Relaxed structures from a DFT study of the asymmetric 61.9° grain boundary (1 -5 5)/(-7 -1 1) (Σ17) in bcc Mo

They can include metastable forms and reference structures, such as a clean host or a free molecule. Learned potentials proposed many of the starting structures, and made any amorphous part.

A form of the boundary (Mo294), relaxed in r2SCAN:
294
Lattice="8.9117 0 0.0005 2.2279 15.9106 -0.0049 -2.2272 -6.0777 32.8832" pbc="T T T"
Mo 3.341 0.78 0.149
Mo 7.797 0.78 0.149
Mo 1.114 2.335 0.423
Mo 5.57 2.335 0.423
Mo 3.34 3.892 0.655
Mo 7.796 3.892 0.655
Mo 1.113 5.453 0.852
Mo 5.569 5.453 0.852
Mo 3.342 7.007 1.028
Mo 7.798 7.007 1.028
Mo 5.571 8.566 1.197
Mo 10.027 8.566 1.197
Mo 3.343 10.127 1.372
Mo 7.799 10.127 1.372
Mo 5.571 11.696 1.543
Mo 10.027 11.696 1.543
Mo 3.342 13.27 1.758
Mo 7.798 13.27 1.758
Mo 5.57 14.837 2.043
Mo 10.026 14.837 2.043
Mo 1.114 0.483 2.358
Mo 5.57 0.483 2.358
Mo 3.342 2.022 2.648
Mo 7.797 2.022 2.648
Mo 1.113 3.565 2.873
Mo 5.569 3.565 2.873
Mo 3.342 5.13 3.067
Mo 7.798 5.13 3.067
Mo 1.114 6.704 3.242
Mo 5.57 6.704 3.242
Mo 3.343 8.271 3.448
Mo 7.798 8.271 3.448
Mo 5.571 9.815 3.617
Mo 10.027 9.815 3.617
Mo 3.342 11.375 3.7
Mo 7.798 11.375 3.7
Mo 5.569 12.964 3.887
Mo 10.025 12.964 3.887
Mo 3.341 14.55 4.2
Mo 7.797 14.55 4.2
Mo 3.343 0.151 4.591
Mo 7.799 0.151 4.591
Mo 1.115 1.666 4.941
Mo 5.571 1.666 4.941
Mo 3.342 3.201 5.161
Mo 7.798 3.201 5.161
Mo 1.115 4.761 5.234
Mo 5.571 4.761 5.234
Mo 3.343 6.38 5.406
Mo 7.799 6.38 5.406
Mo 1.115 8.021 5.686
Mo 5.571 8.021 5.686
Mo 3.344 9.614 5.919
Mo 7.8 9.614 5.919
Mo 5.57 11.207 5.881
Mo 10.026 11.207 5.881
Mo 3.341 12.675 5.928
Mo 7.797 12.675 5.928
Mo 5.568 14.098 6.344
Mo 10.024 14.098 6.344
Mo 1.115 -0.337 6.833
Mo 5.571 -0.337 6.833
Mo 3.345 1.259 7.239
Mo 7.801 1.259 7.239
Mo 1.116 5.91 7.44
Mo 5.572 5.91 7.44
Mo 1.116 2.856 7.48
Mo 5.572 2.856 7.48
Mo 3.343 4.475 7.531
Mo 7.799 4.475 7.531
Mo 3.344 7.681 7.693
Mo 7.8 7.681 7.693
Mo 1.117 9.87 7.978
Mo 5.573 9.87 7.977
Mo 3.347 12.179 8.335
Mo 7.803 12.179 8.335
Mo 3.345 -1.36 8.792
Mo 7.801 -1.36 8.792
Mo 1.116 0.737 9.213
Mo 5.572 0.737 9.213
Mo 1.117 7.631 9.207
Mo 5.573 7.631 9.207
Mo 3.346 9.746 9.457
Mo 7.802 9.746 9.457
Mo 3.346 2.825 9.575
Mo 7.801 2.825 9.575
Mo 5.574 11.948 9.8
Mo 10.03 11.948 9.8
Mo 1.12 4.916 9.93
Mo 5.575 4.916 9.93
Mo 1.118 -1.768 10.236
Mo 5.574 -1.768 10.236
Mo 3.346 7.209 10.596
Mo 7.802 7.209 10.596
Mo 3.344 0.408 10.681
Mo 7.8 0.408 10.681
Mo 1.117 9.456 11.021
Mo 5.573 9.456 11.021
Mo 1.117 2.565 11.103
Mo 5.572 2.565 11.103
Mo 3.345 11.631 11.38
Mo 7.801 11.631 11.38
Mo 3.344 4.732 11.52
Mo 7.8 4.732 11.52
Mo 3.346 -2.106 11.804
Mo 7.801 -2.106 11.804
Mo 1.117 6.9 12.098
Mo 5.573 6.9 12.098
Mo 1.117 0.081 12.241
Mo 5.573 0.081 12.241
Mo 3.345 9.12 12.52
Mo 7.8 9.12 12.52
Mo 3.345 2.265 12.668
Mo 7.801 2.265 12.668
Mo 1.117 11.325 12.921
Mo 5.573 11.325 12.921
Mo 1.117 4.434 13.105
Mo 5.573 4.434 13.105
Mo 1.117 -2.408 13.338
Mo 5.573 -2.408 13.338
Mo 3.344 6.603 13.6
Mo 7.8 6.603 13.6
Mo 3.345 -0.228 13.768
Mo 7.8 -0.228 13.768
Mo 1.117 8.803 14.054
Mo 5.573 8.803 14.054
Mo 1.116 1.952 14.205
Mo 5.572 1.952 14.205
Mo 3.344 10.998 14.477
Mo 7.8 10.998 14.477
Mo 3.344 4.131 14.639
Mo 7.8 4.131 14.639
Mo 3.344 -2.726 14.895
Mo 7.8 -2.726 14.895
Mo 1.116 6.305 15.145
Mo 5.572 6.305 15.145
Mo 1.116 -0.546 15.321
Mo 5.572 -0.546 15.321
Mo 3.344 8.495 15.586
Mo 7.8 8.495 15.586
Mo 3.342 1.64 15.753
Mo 7.798 1.64 15.753
Mo 1.116 10.684 16.016
Mo 5.572 10.684 16.016
Mo 1.115 3.82 16.204
Mo 5.571 3.82 16.204
Mo 3.343 12.867 16.436
Mo 7.799 12.867 16.436
Mo 3.343 6.002 16.677
Mo 7.799 6.002 16.677
Mo 3.342 -0.862 16.865
Mo 7.798 -0.862 16.865
Mo 1.116 8.182 17.129
Mo 5.572 8.182 17.129
Mo 1.114 1.327 17.295
Mo 5.57 1.327 17.295
Mo 3.342 10.368 17.561
Mo 7.798 10.368 17.561
Mo 3.342 3.518 17.736
Mo 7.798 3.518 17.736
Mo 1.115 12.549 17.987
Mo 5.57 12.549 17.987
Mo 1.115 5.691 18.242
Mo 5.571 5.691 18.242
Mo 1.114 -1.175 18.404
Mo 5.57 -1.175 18.404
Mo 3.343 7.87 18.676
Mo 7.798 7.87 18.676
Mo 3.342 1.02 18.828
Mo 7.798 1.02 18.828
Mo 1.114 10.05 19.113
Mo 5.57 10.05 19.113
Mo 1.114 3.22 19.281
Mo 5.57 3.22 19.281
Mo 3.342 12.231 19.544
Mo 7.798 12.231 19.544
Mo 3.342 5.388 19.777
Mo 7.798 5.388 19.777
Mo 3.341 -1.502 19.961
Mo 7.797 -1.502 19.961
Mo 1.114 7.558 20.213
Mo 5.57 7.558 20.213
Mo 1.114 0.703 20.361
Mo 5.57 0.703 20.361
Mo 3.342 9.742 20.64
Mo 7.797 9.742 20.64
Mo 3.342 2.922 20.783
Mo 7.797 2.922 20.783
Mo 1.113 11.929 21.078
Mo 5.569 11.929 21.078
Mo 1.115 5.09 21.362
Mo 5.57 5.09 21.362
Mo 1.113 -1.808 21.502
Mo 5.569 -1.808 21.502
Mo 3.342 7.257 21.779
Mo 7.798 7.257 21.779
Mo 3.341 0.367 21.86
Mo 7.797 0.367 21.86
Mo 1.114 9.414 22.2
Mo 5.57 9.414 22.2
Mo 1.113 2.613 22.285
Mo 5.569 2.613 22.285
Mo 3.341 11.591 22.646
Mo 7.796 11.591 22.645
Mo 3.339 4.907 22.951
Mo 7.795 4.907 22.951
Mo -1.115 -2.125 23.081
Mo 3.34 -2.125 23.081
Mo 1.113 6.997 23.306
Mo 5.569 6.997 23.306
Mo 1.113 0.076 23.425
Mo 5.569 0.076 23.425
Mo 3.341 2.192 23.675
Mo 7.797 2.191 23.675
Mo 3.342 9.085 23.668
Mo 7.798 9.085 23.669
Mo 1.113 11.182 24.09
Mo 5.569 11.182 24.09
Mo 1.111 -2.357 24.547
Mo 5.567 -2.357 24.547
Mo 3.341 -0.047 24.904
Mo 7.797 -0.047 24.904
Mo 1.114 2.141 25.188
Mo 5.57 2.141 25.188
Mo 3.342 3.912 25.441
Mo 7.798 3.912 25.442
Mo 1.115 5.347 25.351
Mo 5.571 5.347 25.351
Mo 3.342 6.967 25.402
Mo 7.798 6.967 25.402
Mo 1.113 8.563 25.643
Mo 5.569 8.563 25.643
Mo 3.344 10.16 26.048
Mo 7.8 10.16 26.048
Mo -1.11 -4.276 26.537
Mo 3.346 -4.276 26.537
Mo 1.117 -2.853 26.954
Mo 5.573 -2.853 26.954
Mo -1.112 -1.385 27.001
Mo 3.344 -1.385 27.001
Mo 1.115 0.209 26.963
Mo 5.571 0.209 26.963
Mo 3.343 1.802 27.195
Mo 7.799 1.802 27.195
Mo 1.115 3.443 27.475
Mo 5.571 3.443 27.475
Mo 3.344 5.061 27.647
Mo 7.8 5.061 27.647
Mo 1.116 6.621 27.721
Mo 5.572 6.621 27.721
Mo 3.343 8.157 27.94
Mo 7.799 8.157 27.94
Mo 1.115 9.672 28.29
Mo 5.571 9.672 28.29
Mo 1.117 -4.728 28.681
Mo 5.573 -4.728 28.681
Mo -1.111 -3.141 28.994
Mo 3.345 -3.141 28.994
Mo 1.117 -1.553 29.181
Mo 5.572 -1.553 29.181
Mo -1.113 0.007 29.265
Mo 3.343 0.007 29.265
Mo 1.116 1.552 29.433
Mo 5.572 1.552 29.433
Mo 3.344 3.119 29.639
Mo 7.8 3.119 29.639
Mo 1.116 4.692 29.815
Mo 5.572 4.692 29.815
Mo 3.345 6.258 30.009
Mo 7.801 6.258 30.009
Mo 1.117 7.8 30.234
Mo 5.573 7.8 30.234
Mo 3.345 9.34 30.523
Mo 7.801 9.34 30.523
Mo -1.112 -5.015 30.839
Mo 3.344 -5.015 30.839
Mo 1.117 -3.447 31.124
Mo 5.573 -3.447 31.124
Mo -1.112 -1.874 31.339
Mo 3.344 -1.874 31.339
Mo 1.115 -0.304 31.51
Mo 5.571 -0.304 31.51
Mo -1.112 1.257 31.685
Mo 3.344 1.257 31.685
Mo 1.117 2.815 31.853
Mo 5.573 2.815 31.853
Mo 3.345 4.369 32.029
Mo 7.801 4.369 32.029
Mo 1.118 5.931 32.226
Mo 5.574 5.931 32.226
Mo 3.345 7.487 32.458
Mo 7.8 7.487 32.458
Mo 1.117 9.043 32.732
Mo 5.573 9.043 32.732
